Relaxed structures: amorphous La78Hf14Zr8 oxynitride with 20% N

A learned potential made each cell by melting and quenching, and DFT then relaxed it at 0 K.

A cell of the glass, with its volume free (Hf6La32N12O48Zr3), relaxed in r2SCAN+rVV10:
101
Lattice="11.8784 0 0 0 11.8784 0 0 0 11.8784" pbc="T T T"
La 4.546 11.116 0.125
La 1.115 9.251 0.218
O 8.474 2.344 0.406
O 10.793 8.303 0.741
O 8.784 10.567 0.737
O 8.718 5.603 0.941
N 2.479 11.217 1.104
N 2.172 2.992 1.283
O 11.416 4.842 1.288
O 2.736 7.604 1.279
O 5.306 8.772 1.295
La 6.797 6.425 1.696
O 5.773 0.664 1.82
La 10.32 6.491 2.277
La 6.894 10.459 2.323
N 11.366 0.161 2.434
La 0.044 2.64 2.434
O 6.043 4.13 2.458
La 10.185 9.874 2.507
La 7.618 2.381 2.578
La 3.863 2.368 2.655
O 0.595 9.36 2.672
O 8.15 8.342 2.755
Hf 1.439 11.316 2.837
La 3.765 8.359 3.227
O 9.662 2.752 3.535
O 8.083 0.158 3.677
O 2.032 1.178 3.67
N 5.446 6.855 4.113
O 8.014 5.564 4.251
Zr 5.983 4.876 4.368
O 11.469 6.29 4.404
O 5.801 10.105 4.382
N 3.921 4.034 4.515
O 2.316 10.236 4.453
La 10.038 0.708 4.786
O 0.261 3.078 4.778
O 10.134 9.699 4.84
O 2.498 7.209 4.856
La 7.404 8.002 5.03
La 0.575 8.48 4.979
O 6.564 2.693 5.116
La 10.058 4.416 5.308
La 1.649 4.882 5.283
La 6.595 0.308 5.567
O 4.24 1.007 5.878
La 1.455 1.31 6.028
La 3.899 10.394 6.146
Zr 4.492 3.039 6.199
O 9.499 2.3 6.477
La 4.189 6.765 6.493
O 5.722 4.912 6.591
O 11.347 11.596 6.681
O 5.786 8.359 6.894
Hf 9.839 9.832 6.853
N 8.365 11.358 6.871
N 2.624 3.174 7.024
O 11.847 4.771 7.022
O 8.765 8.181 7.07
O 11.608 8.709 7.149
O 8.966 5.392 7.299
La 7.64 3.545 7.508
O 2.353 11.629 7.556
N 3.063 8.827 7.726
O 2.274 5.876 7.975
O 5.552 2.533 8.148
La 10.92 6.537 8.218
N 5.492 11.059 8.191
La 10.147 1.139 8.372
O 0.443 1.952 8.498
Hf 1.216 3.811 8.542
La 7.37 6.801 8.628
La 0.713 10.386 8.596
La 3.913 1.079 8.66
Hf 7.487 10.828 8.712
Hf 5.011 9.102 8.875
O 9.87 10.268 8.948
O 4.836 6.967 8.976
Zr 2.402 7.517 9.144
O 8.984 2.805 9.442
O 6.854 4.494 9.662
N 7.013 9.037 9.667
La 4.519 4.775 9.753
O 0.656 8.256 9.835
O 11.842 4.942 9.883
O 8.047 0.319 10.039
O 9.326 6.747 9.951
N 2.5 3.43 10.111
La 6.889 2.22 10.632
N 3.665 9.187 10.551
O 2.934 6.352 10.777
La 9.349 8.889 10.825
O 0.141 11.214 10.831
O 4.562 1.177 10.875
La 9.809 4.339 11.138
La 1.706 1.496 11.343
La 10.046 0.534 11.841
O 11.446 2.335 11.763
O 5.458 6.088 11.761
Hf 4.196 7.629 11.797
La 1.493 4.886 11.864

A cell of the glass, with its volume free (Hf6La32N12O48Zr3), relaxed in r2SCAN+rVV10:
101
Lattice="11.9592 0 0 0 11.9592 0 0 0 11.9592" pbc="T T T"
N 3.157 6.839 0.038
La 7.901 5.387 0.085
O 10.243 6.344 0.125
La 6.898 1.872 0.23
La 10.627 11.297 0.329
La 1.526 2.251 0.441
O 8.862 3.157 0.472
O 11.623 3.701 0.457
N 6.257 7.078 0.55
La 7.393 9.686 0.727
Hf 4.479 8.117 0.929
N 3.152 4.037 1.004
O 2.766 9.502 0.976
O 6.219 11.778 1.068
O 0.559 6.369 1.354
La 3.942 11.462 1.529
O 11.626 1.168 1.606
Hf 2.51 5.799 1.717
Zr 10.415 6.478 2.137
O 9.037 8.074 2.095
O 2.544 1.267 2.234
O 11.671 10.171 2.2
N 8.9 10.953 2.165
La 10.206 2.873 2.402
N 6.312 2.415 2.499
O 5.734 9.277 2.477
O 8.525 5.458 2.584
N 3.796 7.262 2.717
La 1.396 8.632 2.809
La 4.05 3.021 3.065
La 6.648 7.025 3.113
La 7.139 0.247 3.327
Zr 9.938 9.619 3.255
La 0.718 0.208 3.497
O 10.943 4.891 3.504
O 11.231 7.748 3.601
O 2.363 10.555 3.558
O 2.261 5.151 3.69
O 5.346 5.164 4.081
O 8.725 1.889 4.185
O 5.004 11.877 4.17
La 7.272 3.676 4.259
La 4.344 9.619 4.332
O 11.522 1.938 4.626
Hf 3.574 6.399 4.642
O 10.87 10.893 4.785
O 8.987 8.685 4.949
O 2.803 2.75 5.013
La 0.717 3.875 5.098
O 2.457 8.052 5.121
La 9.951 6.416 5.251
N 5.497 7.522 5.469
O 7.9 5.518 5.843
La 9.804 0.673 5.911
O 7.61 11.58 6
N 5.69 3.311 6.373
La 7.21 9.184 6.392
La 5.281 0.414 6.54
N 3.575 5.493 6.547
Zr 5.79 5.628 6.456
La 11.11 9.252 6.545
O 11.485 5.375 6.57
O 4.885 10.14 6.591
Hf 3.624 3.409 6.724
La 3.255 8.603 7.389
O 3.387 1.372 7.46
O 1.536 3.501 7.473
O 9.888 7.554 7.636
N 10.468 11.08 7.827
O 0.984 8.991 7.919
La 8.946 5.379 8.291
La 1.142 5.628 8.253
O 6.457 5.702 8.33
O 7.257 9.229 8.622
O 8.712 3.048 8.703
La 6.347 2.9 8.797
O 4.049 3.6 8.905
La 0.581 11.173 9.027
O 3.031 10.52 9.129
N 6.062 0.438 9.186
La 2.307 2.159 9.246
O 3.691 7.319 9.202
La 8.269 11.312 9.232
O 10.823 4.887 9.789
La 6.123 7.723 9.867
O 8.307 6.69 10.12
La 10.243 8.096 10.062
Hf 4.57 11.302 10.143
O 0.503 7.022 10.197
O 0.28 1.215 10.377
O 1.605 4.338 10.362
La 10.226 2.596 10.489
La 2.17 8.613 10.728
O 11.954 9.917 10.769
La 4.071 5.002 10.854
O 8.954 0.7 11.034
O 6.257 3.892 10.991
O 9.04 9.82 11.005
O 3.514 0.637 11.289
N 5.073 9.65 11.255
Hf 0.064 5.406 11.39

A cell of the glass, with its volume free (Hf5La32N12O48Zr4), relaxed in r2SCAN+rVV10:
101
Lattice="11.8878 0 0 0 11.8878 0 0 0 11.8878" pbc="T T T"
La 2.642 3.667 0.039
O 8.661 1.46 0.309
O 7.282 7.408 0.338
O 1.106 8.302 0.266
La 5.074 6.262 0.353
O 6.052 10.739 0.836
La 10.651 2.624 0.886
N 3.964 8.356 0.903
O 9.044 10.576 0.926
O 5.883 1.922 1.048
O 11.752 0.294 1.13
O 10.159 7.553 1.25
Zr 8.394 6.002 1.281
La 11.368 9.713 1.318
O 2.932 11.572 1.342
O 6.766 4.774 1.382
O 2.81 2.638 2.145
N 0.583 5.756 2.087
La 7.408 0.584 2.192
La 4.372 10.148 2.284
La 2.317 7.452 2.424
La 8.103 9.016 2.425
O 3.942 5.505 2.573
La 5.146 3.288 2.824
La 1.449 0.673 2.874
O 11.717 2.645 3.005
N 8.489 6.77 3.252
N 0.725 9.01 3.339
La 1.598 4.114 3.493
La 10.916 6.877 3.52
O 9.127 1.491 3.553
O 6.867 10.516 3.614
O 9.83 9.583 3.928
O 5.628 1.439 4.062
O 3.912 8.292 4.225
Zr 10.5 2.757 4.741
O 11.613 11.828 4.69
O 6.48 4.596 4.755
O 2.793 0.589 4.854
Hf 7.958 5.856 4.942
La 4.567 5.962 4.866
O 3.701 3.613 4.955
N 9.721 4.618 4.968
Hf 11.673 9.773 4.992
O 1.994 5.826 5.164
La 9.077 11.646 5.203
La 5.615 9.695 5.478
Zr 4.404 1.581 5.744
O 6.634 7.415 5.651
N 0.451 3.216 5.825
O 11.404 7.764 5.755
La 2.261 7.947 6.164
O 9.452 1.813 6.354
O 1.345 10.013 6.376
La 1.129 0.74 6.504
Hf 2.275 4.054 6.616
O 7.533 10.43 6.609
O 4.831 11.612 6.736
O 10.41 10.21 6.77
La 11.108 5.619 6.887
O 8.534 6.054 6.95
O 6.001 2.249 7.091
La 8.016 3.54 7.139
La 8.822 8.506 7.091
O 4.353 8.64 7.125
N 2.962 2.258 7.257
N 3.812 5.454 7.577
La 5.698 6.88 8.127
La 6.755 0.171 8.228
N 1.103 4.91 8.276
La 3.365 10.474 8.323
O 9.981 4.158 8.505
O 10.435 7.442 8.625
La 11.78 9.477 8.668
O 1.116 11.621 8.656
N 1.949 8.094 8.837
La 4.579 3.156 8.916
O 6.99 4.673 9.059
Hf 2.478 6.153 9.05
O 7.559 7.988 9.065
La 11.85 2.959 9.186
La 8.874 5.995 9.632
O 5.366 10.837 9.565
O 8.254 11.047 9.866
O 6.135 1.702 9.952
O 4.654 7.606 10.127
O 10.85 1.345 10.545
N 2.888 1.871 10.548
O 2.871 10.348 10.622
La 6.685 9.355 10.803
O 11.141 10.395 10.797
La 1.226 0.146 11.004
O 4.809 4.25 11.103
O 2.47 6.125 11.099
Hf 2.824 8.419 11.071
Zr 9.578 11.708 11.157
O 0.34 3.751 11.348
La 4.638 0.473 11.43
La 7.139 3.246 11.39
N 9.395 4.816 11.861
La 11.775 6.155 11.869

A cell of the glass, with its volume free (Hf6La32N12O48Zr3), relaxed in r2SCAN+rVV10:
101
Lattice="11.9805 0 0 0 11.9805 0 0 0 11.9805" pbc="T T T"
O 6.996 8.197 0.075
Hf 3.366 2.196 0.215
O 4.283 6.447 0.445
La 1.081 11.7 0.356
La 11.072 8.343 0.48
La 2.044 5.663 0.853
La 10.503 3.642 0.95
N 7.939 11.971 1.028
La 8.062 6.306 1.148
O 5.044 10.081 1.115
Zr 7.212 1.959 1.312
O 11.712 1.571 1.385
O 6.637 4.162 1.462
N 2.691 0.883 1.671
O 3.297 3.702 1.712
La 7.309 9.732 1.72
O 9.301 8.277 1.909
O 11.944 10.296 1.864
O 0.6 7.351 1.958
La 10.104 0.133 2.287
O 0.345 4.447 2.272
O 8.964 2.216 2.375
O 9.412 5.008 2.587
La 4.43 11.637 2.654
La 1.58 2.617 3.045
O 6.056 1.833 3.129
La 5.093 4.336 3.205
La 1.398 9.028 3.322
La 11.029 6.28 3.545
O 3.566 9.674 3.913
O 6.218 10.359 3.865
O 4.223 6.685 4.04
O 7.165 7.857 4.277
O 10.059 11.316 4.32
La 8.594 3.4 4.356
Hf 5.269 8.522 4.448
N 3.189 3.854 4.912
O 6.738 4.83 4.891
O 3.484 0.583 5.041
O 1.153 6.803 4.952
O 0.841 2.133 5.211
O 10.203 7.88 5.181
La 8.642 9.744 5.223
Hf 2.918 5.834 5.309
O 0.966 9.914 5.333
La 5.832 0.872 5.442
O 9.986 5.038 5.402
O 10.118 2.106 5.616
La 11.827 11.946 5.775
La 8.197 6.582 6.068
Hf 2.592 2.141 6.31
O 7.273 2.437 6.282
La 3.136 10.5 6.251
O 7.401 11.457 6.304
N 4.974 8.795 6.396
La 11.428 3.827 6.729
La 11.924 7.885 6.77
La 5.63 4.22 6.924
N 3.753 5.867 7.127
O 1.735 0.443 7.23
La 8.915 1.059 7.249
O 4.452 2.205 7.164
O 8.233 8.59 7.302
O 10.299 10.98 7.255
O 1.578 3.145 7.831
O 6.524 6.262 7.781
Hf 4.879 7.441 7.904
N 0.331 5.917 8.115
N 4.548 11.373 8.234
N 0.917 9.589 8.33
La 6.699 10.358 8.255
O 10.297 2.564 8.442
O 9.438 5.783 8.782
La 2.368 5.153 9.006
Zr 10.9 10.183 9.092
O 7.343 0.71 9.159
La 2.422 11.306 9.239
La 5.144 1.476 9.349
O 6.075 3.629 9.253
O 3.32 7.577 9.316
O 5.913 8.435 9.42
La 0.313 2.128 9.722
La 8.446 3.897 9.65
La 8.185 7.635 9.706
O 8.829 10.14 9.814
Zr 1.414 8.235 9.889
N 11.063 8.2 9.919
Hf 11.218 6.019 9.954
N 11.357 11.779 10.325
N 2.401 1.148 10.71
O 11.256 3.98 10.663
La 8.884 0.25 10.833
O 7.428 5.613 10.895
N 1.092 6.425 10.885
O 3.085 3.948 11.021
O 2.114 9.591 11.205
La 5.422 4.636 11.422
La 4.669 8.502 11.461
O 8.461 2.581 11.642
O 10.044 6.231 11.843
O 5.347 1.988 11.947

A cell of the glass, with its volume free (Hf6La32N12O48Zr3), relaxed in r2SCAN+rVV10:
101
Lattice="12.0562 0 0 0 12.0562 0 0 0 12.0562" pbc="T T T"
O 3.548 5.558 0.002
Zr 2.469 7.19 0.432
Hf 4.763 4.046 0.712
La 10.906 7.685 0.703
O 10.15 0.161 0.757
La 5.199 9.44 0.826
La 3.192 1.183 0.98
La 1.075 4.168 1.033
Hf 6.938 6.366 0.994
O 0.806 1.818 1.248
O 5.83 2.209 1.191
O 0.2 9.691 1.25
La 7.712 0.568 1.427
O 3.194 10.974 1.438
O 8.83 6.042 1.462
O 0.905 6.546 1.618
O 3.209 3.379 1.904
O 3.348 8.207 2.035
O 10.928 4.154 2.101
N 6.371 7.901 2.136
Hf 10.594 10.712 2.139
N 5.884 4.956 2.307
O 6.296 10.976 2.323
O 9.891 8.897 2.557
N 8.351 2.389 2.853
La 11.162 1.937 2.958
La 1.773 9.701 3.136
Zr 6.269 3.055 3.187
O 9.039 11.499 3.207
O 11.984 11.474 3.32
La 8.907 4.705 3.481
La 4.661 6.863 3.632
La 7.687 9.273 3.615
N 4.736 1.991 3.998
O 2.774 5.285 4.003
La 0.471 5.909 3.984
Zr 2.951 3.266 4.144
N 1.007 2.712 4.226
La 4.859 11.497 4.246
O 0.852 8.125 4.522
O 5.408 9.118 4.696
O 7.135 3.569 5.024
O 10.448 4.982 5.027
O 2.651 11.065 4.994
La 8.457 1.126 5.206
La 0.635 0.237 5.441
O 10.606 1.638 5.381
O 8.161 7.812 5.568
O 4.842 6.389 5.856
O 7.849 11.011 5.943
O 3.201 3.285 6.181
O 0.827 5.627 6.18
O 5.359 0.298 6.268
La 0.104 3.46 6.51
La 5.479 2.639 6.625
La 9.458 9.55 6.701
La 9.041 5.874 6.837
La 5.912 8.108 6.821
La 0.419 8.232 6.826
N 11.617 10.576 6.831
La 3.053 5.469 7.079
La 3.425 11.337 7.508
N 1.429 0.766 7.734
N 7.717 1.82 7.769
N 10.35 7.442 7.854
O 10.273 4.034 8.03
O 5.144 9.952 8.042
La 6.747 11.577 8.097
O 1.562 6.964 8.301
O 7.273 6.566 8.358
O 1.412 4.047 8.466
Hf 0.219 11.412 8.532
O 4.751 3.974 8.586
O 4.168 7.222 8.592
Hf 9.385 2.363 8.707
O 4.757 1.017 8.824
O 8.483 9.959 8.784
N 1.803 9.943 8.853
O 10.572 0.79 8.982
La 2.794 2.393 9.244
La 11.984 5.656 9.49
Hf 2.59 8.179 9.49
La 5.557 5.855 9.771
La 8.679 7.801 9.871
La 6.246 2.132 10.395
O 11.727 11.087 10.53
O 8.718 2.598 10.554
La 9.342 11.198 10.618
O 10.082 6.248 10.934
O 2.006 0.676 11.045
N 1.146 7.533 10.977
O 7.148 0.081 11.051
N 11.816 3.784 11.239
La 11.841 1.402 11.287
O 4.071 2.725 11.32
O 6.676 7.403 11.33
O 3.538 8.695 11.313
La 1.6 10.382 11.512
O 6.425 4.607 11.629
O 9.532 9.205 11.628
La 9.627 4.259 11.989

A cell of the glass, with its volume free (Hf5La32N12O48Zr4), relaxed in r2SCAN+rVV10:
101
Lattice="12.0391 0 0 0 12.0391 0 0 0 12.0391" pbc="T T T"
O 7.566 5.339 0.14
La 2.085 3.101 0.193
La 10.802 0.989 0.618
O 9.66 3.018 0.724
La 2.549 8.986 0.744
La 8.25 10.049 0.846
O 6.773 8.268 0.945
La 4.785 12.014 1.058
O 1.091 5.011 1.198
La 7.364 3.323 1.361
O 0.399 2.296 1.576
O 10.857 6.302 1.745
O 4.262 7.513 1.712
N 3.237 1.656 1.841
La 8.514 6.715 1.839
O 9.225 11.885 1.929
N 4.885 4.403 2.147
O 6.1 1.529 2.342
N 3.725 10.311 2.387
O 6.516 10.579 2.456
La 11.223 4.031 2.628
La 2.735 5.894 2.692
Zr 5.363 8.89 2.753
O 9.46 8.91 2.891
O 8.192 4.782 2.978
N 1.802 8.07 2.955
Zr 4.51 2.682 3.142
O 0.651 10.851 3.16
La 1.521 1.073 3.392
O 6.732 7.457 3.544
La 11.661 7.67 3.537
La 10.452 11.125 3.813
Zr 2.377 9.894 3.913
La 7.064 0.142 4.039
O 11.298 1.453 3.986
N 0.639 5.225 4.12
La 6.114 5.253 4.295
O 2.897 2.783 4.602
O 5.995 3.009 4.697
O 4.344 8.967 4.67
O 3.665 5.522 4.937
La 8.227 8.239 5.143
O 10.051 6.754 5.19
O 8.962 0.252 5.399
Zr 1.794 4.449 5.547
N 2.464 11.536 5.493
O 1.295 8.733 5.647
O 7.08 10.195 5.641
O 5.357 0.547 5.677
O 10.613 9.758 5.731
La 3.147 7.451 6.042
La 10.669 1.913 6.196
O 8.724 3.092 6.194
O 6.948 6.271 6.28
La 4.852 10.574 6.489
La 2.95 1.505 6.705
N 0.897 3.027 6.668
La 6.745 2.03 6.826
La 9.033 5.209 6.769
La 11.428 7.666 6.965
La 0.7 10.714 6.964
O 1.71 5.905 7.24
La 8.837 10.749 7.275
O 9.045 8.243 7.64
O 10.752 0.001 7.74
O 4.871 2.848 8.003
O 4.276 8.048 8.001
O 10.785 5.82 8.168
O 1.21 0.628 8.292
La 5.786 6.175 8.35
N 7.162 0.063 8.371
O 3.819 11.072 8.558
O 10.553 2.746 8.679
La 0.381 4.194 8.728
N 0.397 9.021 8.763
O 7.895 5.17 8.875
Hf 11.411 0.957 9.425
La 2.117 7.35 9.51
La 8.915 7.275 9.745
O 6.573 7.622 9.918
Hf 5.103 3.015 9.954
La 5.16 9.633 9.978
La 2.411 0.051 10.169
Hf 7.583 0.556 10.241
O 4.764 4.932 10.211
La 9.101 3.743 10.446
O 9.558 0.944 10.521
O 0.548 2.281 10.536
Hf 11.593 9.552 10.54
O 1.269 5.454 10.561
N 6.914 2.431 10.687
O 3.714 1.937 10.809
O 9.626 9.251 10.9
N 0.016 11.509 10.865
O 10.354 5.715 10.99
O 3.785 7.928 10.951
O 6.698 11.213 11.392
O 3.682 10.676 11.466
N 0.571 8.105 11.586
Hf 11.994 6.21 11.986
La 5.473 6.453 12.01
